Relaxed crystal structures

AuInSe2 (Ibam), relaxed in r2SCAN+rVV10:
{"group": "Ibam", "cell": {"a": 6.691, "b": 9.284, "c": 6.805}, "sites": [["In", "4a", 0, 0, 0.25], ["Au", "4d", 0.5, 0, 0], ["Se", "8j", 0.2072, 0.1555, 0]]}

PdIn2Se4 (C2/m), relaxed in r2SCAN+rVV10:
{"group": "C2/m", "cell": {"a": 6.511, "b": 12.837, "c": 4.401, "beta": 98.99}, "sites": [["Pd", "2a", 0, 0, 0], ["In", "4g", 0, 0.293, 0], ["Se", "8j", 0.2167, 0.1332, 0.2972]]}

PtIn2Se4 (C2/m), relaxed in r2SCAN+rVV10:
{"group": "C2/m", "cell": {"a": 6.491, "b": 12.833, "c": 4.432, "beta": 99.7}, "sites": [["Pt", "2a", 0, 0, 0], ["In", "4g", 0, 0.2957, 0], ["Se", "8j", 0.2146, 0.1331, 0.2962]]}

LiInSe2 (Ibam), relaxed in r2SCAN+rVV10:
{"group": "Ibam", "cell": {"a": 6.589, "b": 8.858, "c": 6.614}, "sites": [["In", "4a", 0, 0, 0.25], ["Li", "4b", 0.5, 0, 0.25], ["Se", "8j", 0.2363, 0.1462, 0]]}

AgInSe2 (Ibam), relaxed in r2SCAN+rVV10:
{"group": "Ibam", "cell": {"a": 6.595, "b": 9.067, "c": 6.552}, "sites": [["In", "4a", 0, 0, 0.25], ["Ag", "4b", 0.5, 0, 0.25], ["Se", "8j", 0.2262, 0.1551, 0]]}

AuInSe2 (Pccm), relaxed in r2SCAN+rVV10:
{"group": "Pccm", "cell": {"a": 6.846, "b": 4.63, "c": 6.771}, "sites": [["In", "2e", 0, 0, 0.25], ["Au", "2d", 0.5, 0, 0], ["Se", "4q", 0.2124, 0.3029, 0]]}

LiAuIn2Se4 (C2/m), relaxed in r2SCAN+rVV10:
{"group": "C2/m", "cell": {"a": 11.28, "b": 6.686, "c": 13.327, "beta": 126.22}, "sites": [["Au", "2a", 0, 0, 0], ["Au", "2b", 0, 0.5, 0], ["Li", "4h", 0, 0.2468, 0.5], ["In", "8j", 0.0008, 0.2501, 0.7458], ["Se", "4i", 0.1419, 0, 0.7002], ["Se", "4i", 0.8431, 0, 0.7735], ["Se", "4i", 0.3581, 0, 0.5586], ["Se", "4i", 0.6574, 0, 0.9312]]}

InSeF (R3m), relaxed in r2SCAN+rVV10:
{"group": "R3m", "cell": {"a": 4.025, "c": 12.091}, "sites": [["In", "3a", 0, 0, 0], ["Se", "3a", 0, 0, 0.2231], ["F", "3a", 0, 0, 0.7201]]}

InSeF (P3m1), relaxed in r2SCAN+rVV10:
{"group": "P3m1", "cell": {"a": 3.816, "c": 4.844}, "sites": [["In", "1a", 0, 0, 0], ["Se", "1b", "1/3", "2/3", 0.2844], ["F", "1c", "2/3", "1/3", 0.7923]]}

AuInSe2 (P-421m), relaxed in r2SCAN+rVV10:
{"group": "P-42_1m", "cell": {"a": 5.817, "c": 6.339}, "sites": [["In", "2a", 0, 0, 0], ["Au", "2c", 0, 0.5, 0.303], ["Se", "4e", 0.2923, 0.7923, 0.258]]}
